Relaxed surfaces of Y3ZnN (Pnma)

Miller indices refer to the conventional cell with roughly a = 6.8 Å, b = 9.5 Å, c = 6.7 Å. A slab's termination, or an adsorbate's site, needn't be the most stable one. Unless it was free, the lattice is the bulk crystal's, which may come from another functional.

A (101) slab (12 N, 36 Y and 12 Zn atoms), relaxed in r2SCAN with the first 20 atoms held:
60
Lattice="9.4784 0 0 0 9.4719 0 0 0 27.6856" pbc="T T F"
Y 7.109 4.149 12.385
Y 2.37 8.819 12.45
Y 0.388 2.128 12.674
Y 4.351 2.128 12.674
N 0 4.497 12.805
N 4.739 4.497 12.805
N 0 9.233 12.805
N 4.739 9.233 12.805
Y 5.128 6.866 12.936
Y 9.09 6.866 12.936
Y 7.109 0.175 13.161
Y 2.37 4.846 13.225
Zn 2.37 2.102 15.045
Y 5.128 4.326 15.169
Y 9.09 4.326 15.169
Zn 7.109 6.698 15.183
Zn 2.37 6.953 15.162
Y 0.388 9.325 15.176
Y 4.351 9.325 15.176
Zn 7.109 2.077 15.3
Y 7.109 8.973 7.717
Y 2.37 4.209 7.768
Y 0.353 6.942 7.891
Y 4.386 6.942 7.891
Y 5.087 2.207 8.128
Y 9.131 2.207 8.128
N 0.025 4.554 8.13
N 4.714 4.554 8.13
N 4.772 9.263 8.122
N 9.445 9.263 8.122
Y 7.109 4.941 8.238
Y 2.37 0.157 8.292
Zn 2.37 6.911 10.256
Zn 7.109 2.035 10.402
Zn 2.37 2.237 10.372
Y 0.342 4.68 10.43
Y 4.397 4.68 10.43
Y 5.086 9.155 10.423
Y 9.132 9.155 10.423
Zn 7.109 6.857 10.495
Y 2.37 4.177 17.205
Y 7.109 8.927 17.156
Y 0.215 6.777 17.36
Y 4.524 6.777 17.36
Y 4.953 2.045 17.617
Y 9.264 2.045 17.617
N 0.022 4.415 17.566
N 4.717 4.415 17.566
N 4.763 9.145 17.58
N 9.455 9.145 17.58
Y 7.109 4.638 17.853
Y 2.37 9.293 17.91
Zn 2.37 6.757 19.442
Zn 2.37 2.184 19.519
Zn 7.109 6.9 19.49
Zn 7.109 2.131 19.588
Y 0.224 4.52 19.838
Y 4.515 4.52 19.838
Y 5.012 9.02 19.845
Y 9.206 9.02 19.845

A (010) slab (8 N, 24 Y and 8 Zn atoms), relaxed in r2SCAN with the first 20 atoms held:
40
Lattice="6.6411 0 0 0 6.7537 0 0 0 32.2757" pbc="T T F"
Zn 3.238 0.098 12.389
Y 3.864 3.331 12.389
Zn 0.082 3.475 12.389
Y 6.097 6.708 12.389
Y 1.566 1.78 14.37
Y 1.755 5.156 14.37
N 0 0 14.759
N 3.321 3.377 14.759
Y 4.886 1.597 15.147
Y 5.075 4.974 15.147
Y 0.544 0.046 17.128
Zn 6.559 3.278 17.128
Y 2.777 3.423 17.128
Zn 3.403 6.655 17.128
Y 4.886 1.597 19.11
Y 5.075 4.974 19.11
N 0 0 19.498
N 3.321 3.377 19.498
Y 1.566 1.78 19.887
Y 1.755 5.156 19.887
Y 0.297 0.005 7.722
Y 3.023 3.382 7.722
Zn 0.02 3.348 8.049
Zn 3.301 6.725 8.049
Y 4.943 1.652 9.736
Y 5.019 5.029 9.736
N 0.02 0 9.991
N 3.301 3.377 9.991
Y 1.613 1.733 10.358
Y 1.708 5.11 10.358
Zn 3.233 0.128 21.917
Y 3.809 3.331 21.879
Zn 0.088 3.505 21.917
Y 6.153 6.708 21.879
Y 1.464 1.895 24.033
Y 1.856 5.272 24.033
N 3.385 3.37 24.175
N 6.577 6.747 24.175
Y 4.778 1.502 24.572
Y 5.184 4.879 24.572

A (100) slab (8 N, 24 Y and 8 Zn atoms), relaxed in r2SCAN:
40
Lattice="6.6411 0 0 0 9.4784 0 0 0 28.625" pbc="T T F"
Y 2.003 0.211 8.04
Y 2.003 4.529 8.04
Y 6.168 2.37 9.025
N 0.142 0.076 9.253
N 0.142 4.663 9.253
Y 0.235 7.109 9.326
Zn 3.089 7.109 9.394
Zn 3.178 2.37 9.581
Y 4.735 5.002 10.628
Y 4.735 9.216 10.628
Y 1.419 0.348 11.228
Y 1.419 4.391 11.228
Zn 6.555 7.109 12.376
N 3.358 0.004 12.623
Y 3.846 2.37 12.562
N 3.358 4.735 12.623
Y 2.866 7.109 12.65
Zn 0.087 2.37 12.91
Y 5.223 5.094 14.072
Y 5.223 9.123 14.072
Y 1.902 0.355 14.553
Y 1.902 4.384 14.553
Zn 3.408 7.109 15.715
Y 6.187 2.37 15.975
N 0.038 4.743 16.002
N 0.038 9.474 16.002
Y 0.526 7.109 16.063
Zn 3.234 2.37 16.249
Y 4.74 5.087 17.397
Y 4.74 9.13 17.397
Y 1.414 0.263 17.997
Y 1.414 4.477 17.997
Zn 6.498 7.109 19.044
Zn 6.409 2.37 19.231
Y 3.556 2.37 19.299
N 3.463 4.815 19.372
N 3.463 9.403 19.372
Y 2.847 7.109 19.6
Y 5.323 4.95 20.585
Y 5.323 9.268 20.585

A (120) slab (20 N, 60 Y and 20 Zn atoms), relaxed in r2SCAN:
100
Lattice="6.6411 0 0 0 16.5012 0 0 0 34.1656" pbc="T T F"
Y 4.457 1.433 7.678
Y 2.184 9.683 7.679
Zn 3.174 6.856 8.384
Zn 3.467 15.107 8.384
Y 6.146 7.121 8.519
Y 0.495 15.372 8.519
N 3.184 2.797 8.623
N 3.457 11.047 8.624
Y 1.401 4.149 8.722
Y 5.241 12.399 8.723
Y 4.662 4.205 9.663
Y 1.979 12.456 9.663
Zn 6.333 1.521 10.107
Zn 0.308 9.771 10.107
N 6.613 5.619 10.189
N 0.028 13.87 10.188
Y 2.631 1.456 10.394
Y 4.01 9.707 10.395
Y 1.918 6.944 10.862
Y 4.723 15.194 10.862
Y 5.207 6.867 11.74
Y 1.434 15.117 11.74
Y 0.457 4.156 12.148
Y 6.184 12.407 12.149
N 3.274 0.048 12.276
Zn 3.338 4.179 12.276
N 3.367 8.299 12.276
Zn 3.303 12.43 12.276
Y 5.159 1.464 12.798
Y 1.481 9.715 12.798
Y 1.853 1.398 13.664
Y 4.788 9.649 13.664
N 0 2.818 14.151
Y 2.844 6.939 14.185
Zn 6.627 6.942 14.22
N 0 11.069 14.151
Zn 0.014 15.192 14.22
Y 3.797 15.189 14.184
Y 4.814 4.24 14.751
Y 1.828 12.49 14.751
Y 1.478 4.166 15.499
Y 5.163 12.416 15.5
Y 6.165 1.458 16.12
N 3.325 5.57 16.117
Y 0.476 9.709 16.12
N 3.316 13.82 16.117
Zn 3.294 1.463 16.152
Zn 3.347 9.713 16.152
Y 5.164 6.993 16.704
Y 1.477 15.243 16.704
Y 1.844 6.912 17.461
Y 4.797 15.163 17.462
N 6.637 0.084 18.049
Zn 0.027 4.191 18.013
Y 3.797 4.196 18.045
N 0.004 8.335 18.049
Y 2.844 12.446 18.045
Zn 6.614 12.442 18.013
Y 1.842 1.488 18.666
Y 4.799 9.739 18.666
Y 5.148 1.414 19.415
Y 1.493 9.665 19.415
Zn 3.306 6.963 19.945
Zn 3.335 15.214 19.946
N 3.32 2.836 20.015
Y 6.164 6.966 19.981
N 3.321 11.087 20.015
Y 0.477 15.216 19.981
Y 1.467 4.255 20.501
Y 5.174 12.506 20.501
Y 4.802 4.19 21.367
Y 1.839 12.44 21.368
Zn 6.624 1.475 21.89
N 0.047 5.606 21.889
Zn 0.017 9.726 21.89
N 6.594 13.857 21.89
Y 2.864 1.497 22.017
Y 3.777 9.748 22.017
Y 1.886 7.038 22.425
Y 4.755 15.289 22.426
Y 5.238 6.961 23.304
Y 1.403 15.212 23.304
Y 0.69 4.198 23.771
Y 5.951 12.448 23.772
N 3.349 0.035 23.977
N 3.292 8.286 23.977
Zn 3.628 4.134 24.058
Zn 3.013 12.384 24.059
Y 5.3 1.449 24.502
Y 1.342 9.699 24.503
Y 1.92 1.506 25.443
Y 4.721 9.755 25.443
N 0.137 2.858 25.542
N 6.505 11.108 25.542
Y 2.825 6.783 25.646
Y 3.815 15.034 25.647
Zn 6.494 7.049 25.782
Zn 0.147 15.299 25.782
Y 5.505 4.221 26.487
Y 1.136 12.471 26.488

A (001) slab (8 N, 24 Y and 8 Zn atoms), relaxed in r2SCAN:
40
Lattice="6.7537 0 0 0 9.4784 0 0 0 28.3932" pbc="T T F"
Y 4.699 0.062 8.013
Y 4.699 4.677 8.013
Y 0.122 7.109 8.866
N 6.583 4.775 9.201
N 6.583 9.443 9.201
Zn 3.607 2.37 9.327
Zn 3.663 7.109 9.428
Y 0.007 2.37 9.478
Y 1.939 4.952 10.569
Y 1.939 9.266 10.569
Y 5.311 5.049 11.187
Y 5.311 9.169 11.187
Y 3.473 2.37 12.112
N 3.352 0.003 12.549
Zn 6.611 2.37 12.502
N 3.352 4.736 12.549
Zn 0.245 7.109 12.452
Y 3.237 7.109 13.015
Y 1.445 0.339 13.937
Y 1.445 4.401 13.937
Y 4.822 0.339 14.456
Y 4.822 4.401 14.456
Y 6.614 7.109 15.378
N 6.728 0.003 15.845
N 6.728 4.736 15.845
Zn 3.235 2.37 15.891
Zn 3.622 7.109 15.941
Y 0.096 2.37 16.282
Y 1.934 5.049 17.206
Y 1.934 9.169 17.206
Y 5.316 4.952 17.824
Y 5.316 9.266 17.824
Y 3.384 2.37 18.915
Zn 0.286 7.109 18.965
Zn 0.23 2.37 19.066
N 3.206 4.775 19.192
N 3.206 9.443 19.192
Y 3.499 7.109 19.527
Y 1.322 0.062 20.381
Y 1.322 4.677 20.381

A (121) slab (16 N, 48 Y and 16 Zn atoms), relaxed in r2SCAN:
80
Lattice="9.4719 0 0 -0.1592 13.3989 0 0 0 29.202" pbc="T T F"
Y 0.244 12.098 7.873
Y 0.182 2.162 8.327
Y 9.169 8.567 8.289
Y 4.321 11.348 8.413
Y 7.097 0.009 9.183
Y 6.889 6.219 9.334
Zn 7.113 10.362 9.386
Y 2.567 7.062 9.542
Zn 1.933 10.122 9.517
N 0.06 0.101 9.578
N 9.258 6.863 9.57
N 4.64 13.181 9.618
Zn 7.374 3.236 9.766
Zn 2.483 3.329 9.847
N 4.746 6.779 9.794
Y 2.483 0.183 9.976
Y 0.164 4.847 10.815
Y 5.091 1.956 10.916
Y 5.236 8.664 10.931
Y 9.176 11.558 11.103
Y 9.089 1.496 11.521
Y 4.526 5.249 11.461
Y 9.123 8.097 11.564
Y 4.945 11.997 11.624
Y 2.376 9.924 12.46
Y 2.42 2.925 12.75
Zn 2.343 6.845 12.729
N 4.815 3.309 12.902
N 0.071 3.392 12.914
Zn 6.94 6.747 12.852
Y 7.176 3.78 13.032
N 0.013 10.077 12.961
N 4.742 10.051 12.954
Zn 2.489 13.348 12.95
Zn 7.145 13.273 13.102
Y 7.11 10.142 13.428
Y 5.036 1.402 14.319
Y 0.511 5.287 14.295
Y 4.526 8.101 14.305
Y 0.366 12.029 14.367
Y 4.45 4.739 14.835
Y 9.41 1.967 14.883
Y 0.289 8.667 14.897
Y 4.304 11.481 14.907
Y 7.177 6.626 15.774
Zn 7.142 3.495 16.1
N 0.074 6.718 16.248
N 4.803 6.691 16.241
Y 7.112 12.988 16.17
N 0.16 0.06 16.3
Zn 2.326 3.421 16.252
N 4.745 13.377 16.288
Zn 7.347 10.021 16.35
Y 2.555 0.444 16.452
Zn 2.473 9.923 16.473
Y 2.44 6.845 16.742
Y 9.342 4.771 17.578
Y 5.164 8.671 17.638
Y 5.358 1.874 17.681
Y 0.289 11.52 17.741
Y 5.111 5.21 18.099
Y 9.355 1.413 18.286
Y 9.052 8.104 18.271
Y 4.651 11.921 18.387
Y 2.492 3.186 19.226
Zn 2.491 0.04 19.355
Zn 7.072 0.133 19.436
N 0.07 9.989 19.408
N 4.915 3.268 19.624
N 0.175 3.587 19.584
N 5.029 9.905 19.632
Zn 2.883 6.646 19.685
Y 2.248 9.706 19.66
Zn 7.175 6.406 19.816
Y 7.398 10.549 19.868
Y 7.349 3.361 20.019
Y 0.494 5.421 20.789
Y 4.792 1.208 20.875
Y 5.118 8.202 20.913
Y 4.572 4.67 21.329

A (112) slab (16 N, 48 Y and 16 Zn atoms), relaxed in r2SCAN with the first 30 atoms held:
80
Lattice="11.6384 0 0 -3.8002 12.8497 0 0 0 26.4322" pbc="T T F"
N 9.679 2.794 11.201
N 7.779 9.219 11.201
Y -1.903 7.793 11.426
Y -0.056 1.304 11.465
Y 4.576 5.135 11.837
Zn 3.946 8.068 11.799
Y 2.57 11.335 11.752
Zn 5.732 1.506 11.882
Y -0.61 4.651 11.908
Y -2.616 11.047 12.147
N 1.9 0.44 12.622
N 0 6.865 12.622
Y 2.616 2.683 13.097
Y 0.61 9.078 13.335
Zn 7.692 5.661 13.444
Y 7.062 8.594 13.407
Zn 5.906 12.223 13.362
Y 9.068 2.394 13.492
Y 1.903 5.937 13.817
Y 0.056 12.425 13.779
N 3.86 4.51 14.043
N 1.96 10.935 14.043
Y 5.816 3.084 14.269
Y 3.863 9.445 14.308
Zn 0.027 3.359 14.642
Y -1.349 6.626 14.595
Y 0.657 0.426 14.68
Zn -1.987 9.647 14.725
Y 3.309 12.792 14.751
Y 5.103 6.338 14.99
Y 7.233 5.341 7.839
Y 5.239 11.885 7.848
Y 1.938 1.847 7.932
Y 0.751 5.449 7.873
Zn 5.802 8.653 7.901
Zn 7.524 2.158 8.048
Y 0.175 8.743 8.097
N 1.862 7.359 8.443
Y 1.817 12.52 8.488
N 3.838 1.077 8.563
Y 3.927 6.153 8.558
Y 10.206 2.99 8.863
Zn -1.825 6.209 9.036
Y 8.425 9.834 9.02
Y 3.248 9.373 9.069
Zn 7.721 12.681 9.132
Y 4.976 2.936 9.244
N 5.856 5.176 9.688
N 3.907 11.56 9.698
Zn 1.977 3.959 10.313
Y 6.503 7.392 10.359
Y 8.274 0.905 10.535
Y 3.115 0.321 10.575
Zn -0.002 10.232 10.555
Y 1.393 7.059 10.735
Y 7.765 4.242 10.925
Y 5.83 10.668 10.955
N 5.795 8.595 15.523
N 7.638 2.178 15.576
Y 6.602 10.867 16.013
Y 3.151 3.788 16.21
Zn 3.711 0.89 16.263
Y 8.225 4.433 16.274
Zn 2.083 7.381 16.291
Y 1.38 10.632 16.52
Y 7.818 7.677 16.636
Y 9.666 1.231 16.706
N 9.659 6.26 16.789
N 7.837 12.83 16.831
Y -0.186 4.721 17.152
Y -1.895 11.223 17.222
Zn 4.085 11.651 17.275
Y 6.266 1.816 17.392
Y 4.6 8.547 17.473
Zn 5.562 5.265 17.583
Y -0.471 8.021 17.655
Y 1.195 1.707 17.824
N -0.209 10.093 17.85
N 1.748 3.915 18.051
Y 2.647 5.648 18.791

A (130) slab (16 N, 48 Y and 16 Zn atoms), relaxed in r2SCAN:
80
Lattice="6.6411 0 0 0 22.3685 0 0 0 26.786" pbc="T T F"
Y 3.54 0.326 7.895
Y 2.182 5.516 8.025
Y 5.476 16.843 7.991
Zn 6.58 22.273 8.034
Y 1.831 19.763 8.539
N 3.356 7.161 8.635
Y 5.178 8.506 8.638
N 0.07 18.4 8.664
Y 6.077 3.065 9.204
Y 2.791 14.485 9.167
Zn 3.177 2.951 9.284
Zn 6.519 14.321 9.27
Y 5.191 19.935 9.433
Y 1.818 8.64 9.487
N 6.503 10.075 9.775
N 3.252 21.45 9.772
Y 4.835 11.758 9.937
Zn 0.226 6.129 10.294
Y 1.37 0.504 10.361
Zn 3.587 17.41 10.354
Y 3.955 6.152 10.636
Y 1.403 11.738 10.623
Y 0.669 17.353 10.613
Y 4.709 0.571 11.041
N 3.246 13.29 11.079
N 6.523 2.136 11.305
Y 1.714 3.692 11.613
Y 5.069 14.842 11.629
Zn 3.197 9.241 11.937
Y 6.052 9.236 11.906
Y 2.799 20.305 11.884
Zn 6.549 20.454 12.023
Y 5.019 3.588 12.437
Y 1.703 14.695 12.37
N 3.27 5.184 12.742
N 0.002 16.339 12.731
Y 1.444 6.708 12.913
Y 4.886 17.939 12.949
Y 3.724 12.169 13.209
Zn 6.616 12.21 13.233
Y 0.403 1.209 13.577
Zn 3.296 1.168 13.553
Y 1.565 17.807 13.837
Y 4.765 6.67 13.873
N 6.59 8.194 14.044
N 3.322 19.408 14.055
Y 1.698 9.79 14.349
Y 5.023 21.051 14.416
Zn 6.518 4.136 14.849
Zn 3.229 15.292 14.763
Y 2.732 4.142 14.88
Y 6.119 15.442 14.902
Y 5.035 9.686 15.173
Y 1.748 20.905 15.157
N 3.203 11.242 15.481
N 6.567 0.088 15.707
Y 1.388 12.807 15.745
Y 4.724 1.64 16.163
Y 0.634 7.226 16.15
Y 3.99 18.394 16.173
Y 4.691 12.874 16.425
Zn 0.266 18.337 16.432
Zn 3.546 7.249 16.492
Y 1.515 1.62 16.849
N 3.182 3.303 17.011
N 6.573 14.297 17.014
Y 5.139 4.738 17.299
Y 1.87 15.811 17.353
Zn 6.497 10.427 17.502
Zn 3.199 21.425 17.516
Y 2.756 10.313 17.582
Y 6.112 21.261 17.619
Y 1.857 4.872 18.148
N 3.391 17.346 18.122
N 0.036 6.217 18.151
Y 5.151 15.983 18.247
Y 5.503 7.862 18.761
Zn 3.259 13.474 18.752
Y 2.156 18.903 18.795
Y 0.22 13.052 18.891

A (031) slab (16 N, 48 Y and 16 Zn atoms), relaxed in r2SCAN:
80
Lattice="6.7537 0 0 0 22.0631 0 0 0 26.7122" pbc="T T F"
N 3.3 18.898 8.064
Y 1.485 17.952 8.542
Y 0.012 0.569 8.591
Y 3.384 11.549 8.645
Y 4.891 17.617 8.583
Zn 3.128 1.255 8.652
Y 1.978 6.886 8.735
Zn 0.112 12.183 8.847
Y 5.2 6.454 8.878
N 0.031 16.067 9.163
N 3.363 5.164 9.252
Y 3.502 20.597 9.335
Y 1.472 3.637 9.352
Y 1.808 14.595 9.355
Y 5.208 14.374 9.49
Y 4.829 3.257 9.588
Y 6.685 9.524 9.61
Zn 6.541 20.018 9.846
Zn 3.59 8.957 9.976
N 6.735 2.054 10.396
N 3.395 13.031 10.421
Zn 3.259 17.079 11.144
Zn 0.188 6.133 11.2
Y 1.855 0.862 11.41
Y 0.035 16.672 11.377
Y 1.603 11.808 11.49
Y 5.207 0.533 11.588
Y 3.298 5.563 11.584
Y 5.002 11.605 11.599
N 3.372 21.113 11.898
N 0.025 10.029 11.959
Y 1.543 19.617 12.137
Y 1.84 8.527 12.321
Y 4.875 19.316 12.295
Y 6.674 3.52 12.441
Y 3.445 14.511 12.398
Y 5.233 8.27 12.473
Zn 3.577 2.924 12.721
Zn 6.666 14.036 12.669
N 0.014 18.132 13.289
N 3.391 7.041 13.423
Zn 0.201 0.185 13.991
Zn 3.289 11.137 14.043
Y 1.856 16.903 14.239
Y 0.068 10.661 14.314
Y 3.298 21.653 14.271
Y 1.498 5.857 14.417
Y 5.217 16.645 14.392
Y 4.919 5.556 14.575
N 6.749 4.06 14.815
N 3.401 15.143 14.754
Y 1.83 2.577 15.124
Y 1.626 13.567 15.113
Y 6.675 19.61 15.129
Y 4.979 13.364 15.222
Y 5.232 2.247 15.302
Y 3.412 8.5 15.336
Zn 3.565 19.04 15.512
Zn 6.636 8.094 15.569
N 3.359 1.055 16.316
N 0.018 12.142 16.291
Zn 0.213 16.216 16.736
Zn 3.164 5.154 16.866
Y 3.308 15.648 17.103
Y 1.452 21.916 17.125
Y 1.831 10.798 17.222
Y 0.125 4.576 17.377
Y 5.184 10.577 17.357
Y 4.849 21.536 17.36
N 3.407 9.106 17.549
N 6.74 20.009 17.46
Y 1.823 18.719 17.834
Zn 3.488 12.989 17.865
Y 5.355 18.287 17.977
Zn 6.505 1.854 18.06
Y 3.389 2.54 18.122
Y 1.515 7.556 18.129
Y 0.007 13.623 18.068
Y 4.861 7.221 18.17
N 6.676 6.275 18.649

A (112) slab (16 N, 48 Y and 16 Zn atoms), relaxed in r2SCAN with the first 35 atoms held:
80
Lattice="11.6384 0 0 -3.8002 12.8497 0 0 0 27.1456" pbc="T T F"
Zn -0.027 6.938 11.315
Y -0.657 9.871 11.277
Y 1.349 3.671 11.362
Y 7.776 0.852 11.65
Y 5.822 7.213 11.688
N 7.779 5.787 11.914
N 5.879 12.212 11.914
Y 9.735 4.36 12.14
Y 7.782 10.721 12.178
Zn 3.946 4.636 12.513
Y 2.57 7.903 12.466
Y 11.028 1.219 12.622
Y 4.576 1.702 12.551
Zn 1.932 10.923 12.596
Y 9.022 7.614 12.861
N 0 3.432 13.335
N -1.9 9.857 13.335
Y -1.184 12.1 13.81
Y 0.61 5.646 14.049
Y 7.062 5.162 14.12
Zn 5.906 8.791 14.075
Zn 7.692 2.229 14.158
Y 5.268 11.812 14.205
Y 1.903 2.504 14.531
Y 0.056 8.993 14.492
N 3.86 1.078 14.757
N 1.96 7.503 14.757
Y 3.863 6.013 15.021
Y 2.016 12.501 14.983
Y 10.289 3.194 15.308
Zn 9.652 6.215 15.438
Y 8.495 9.844 15.393
Zn -3.773 12.777 15.356
Y 3.309 9.36 15.465
Y 5.103 2.906 15.703
N -3.451 12.668 8.18
Y 0.85 1.842 8.441
Y -2.028 11.111 8.493
Y 7.24 1.955 8.56
Y 5.237 8.49 8.582
Zn 5.826 5.276 8.653
Y 0.174 5.293 8.791
Zn 3.714 11.586 8.751
N 1.928 4.056 9.159
Y 1.796 9.149 9.188
Y 3.96 2.836 9.299
N 0.083 10.538 9.265
Y 6.475 12.44 9.463
Zn 9.89 2.839 9.713
Y 8.451 6.408 9.744
Y 3.239 6.002 9.772
Zn 7.694 9.169 9.914
Y 1.11 12.428 9.883
N 5.887 1.792 10.416
N 3.925 8.152 10.437
Zn 2.055 0.585 11.141
Y 6.511 3.974 11.1
Y 4.49 10.346 11.251
N 5.797 5.164 16.26
N 3.846 11.591 16.31
Y 6.555 7.421 16.716
Y 3.174 0.334 16.927
Y 8.214 0.995 16.993
Zn 1.996 4.057 16.951
Zn -0.091 10.215 17.04
Y 1.394 7.173 17.094
Y 7.791 4.261 17.387
Y 5.866 10.626 17.428
N 9.7 2.873 17.539
N 7.904 9.308 17.566
Y -1.998 7.844 17.808
Y -0.199 1.219 17.872
Zn 4.04 8.176 17.959
Y 2.473 11.21 18.115
Y 4.534 5.107 18.188
Zn 5.564 1.848 18.307
Y -0.571 4.444 18.366
Y -2.555 11.103 18.572
N 1.754 0.463 18.743
Y 2.56 2.279 19.435

A (221) slab (20 N, 60 Y and 20 Zn atoms), relaxed in r2SCAN with the first 34 atoms held:
100
Lattice="11.6384 0 0 3.9191 14.376 0 0 0 28.0044" pbc="T T F"
Y 2.616 9.187 11.783
Y 0.657 2.173 11.856
Y 7.109 1.826 12.2
Y 9.068 9.189 12.272
Y 5.816 10.205 12.489
Zn 11.666 10.648 12.626
N 13.539 7.099 12.732
N 9.679 14.287 12.732
Zn 3.773 3.551 12.837
Y 9.623 3.993 12.974
Y 6.37 5.01 13.191
Y 8.33 12.373 13.263
Y 14.782 12.025 13.608
Y 12.822 5.012 13.68
Y 11.582 13.245 13.829
N 11.579 2.979 14.002
Zn 9.706 6.68 13.96
N 7.719 10.167 14.002
Zn 5.732 13.655 14.045
Y 3.857 7.09 14.176
Y 10.336 0.947 14.324
Y 12.295 8.309 14.397
Y 7.109 7.962 14.741
Y 5.149 0.949 14.813
Y 1.897 1.965 15.03
Zn 7.747 2.408 15.167
N 5.76 6.047 15.273
N 13.539 13.235 15.273
Zn 3.773 9.686 15.378
Y 9.623 10.129 15.515
Y 6.37 11.146 15.732
Y 4.411 4.132 15.804
Y 10.863 3.785 16.149
Y 12.822 11.148 16.221
Y 1.846 5.813 8.035
Y 11.784 14.362 7.985
Zn 7.549 6.003 8.15
N 9.501 1.302 8.245
Y 10.248 7.132 8.231
Y 4.852 7.115 8.604
Y 11.521 0.842 8.713
Y 7.223 13.966 8.673
N 3.716 5.138 8.99
Zn 13.624 8.515 9.009
Y 7.78 9.166 9.068
N 11.711 12.427 9.145
Zn 5.571 1.359 9.281
Y 2.77 2.921 9.258
Y 4.473 10.599 9.284
Y 11.125 10.23 9.388
Y 9.015 3.053 9.466
Y 5.793 4.158 9.934
N 1.982 0.889 10.135
Zn 11.67 4.516 10.095
N 9.692 8.178 10.132
Zn 7.577 11.669 10.45
Y 13.515 12.334 10.432
Y 10.187 13.169 10.657
Y 8.363 6.224 10.801
Y 3.083 5.848 11.132
Y 5.083 13.279 11.193
Y 11.598 7.186 11.263
N 7.688 4.02 11.449
Zn 5.718 7.505 11.447
N 3.876 11.198 11.423
Zn 9.8 0.595 11.529
Y 3.851 0.93 11.699
Y 7.659 5.018 16.32
Zn 9.766 12.875 16.437
N 11.588 9.099 16.541
N 3.787 1.932 16.575
Zn 1.75 5.256 16.646
Y 3.844 13.186 16.686
Y 10.318 7.097 16.776
Y 8.413 0.084 16.917
Y 7.149 14.024 17.235
Y 5.265 7.216 17.304
Y 13.54 7.974 17.51
Zn 7.866 8.612 17.52
N 9.595 5.082 17.875
N 5.672 12.158 17.871
Zn 11.467 1.467 17.962
Y 5.743 1.786 18.148
Y 2.538 2.769 18.344
Y 4.27 10.151 18.564
Zn 5.898 4.609 18.74
Y 8.755 3.049 18.758
N 3.731 7.919 18.837
Y 10.932 9.617 18.904
N 7.805 0.908 19.012
Y 7.731 11.093 19.014
Zn 13.554 11.958 18.965
Y 11.474 5.123 19.192
Y 8.203 6.385 19.357
Y 10.517 13.024 19.438
Y 5.062 13.239 19.697
N 9.725 11.086 19.757
Zn 3.824 0.13 19.866
Y 3.647 6.082 19.881
Y 9.574 0.231 20.061
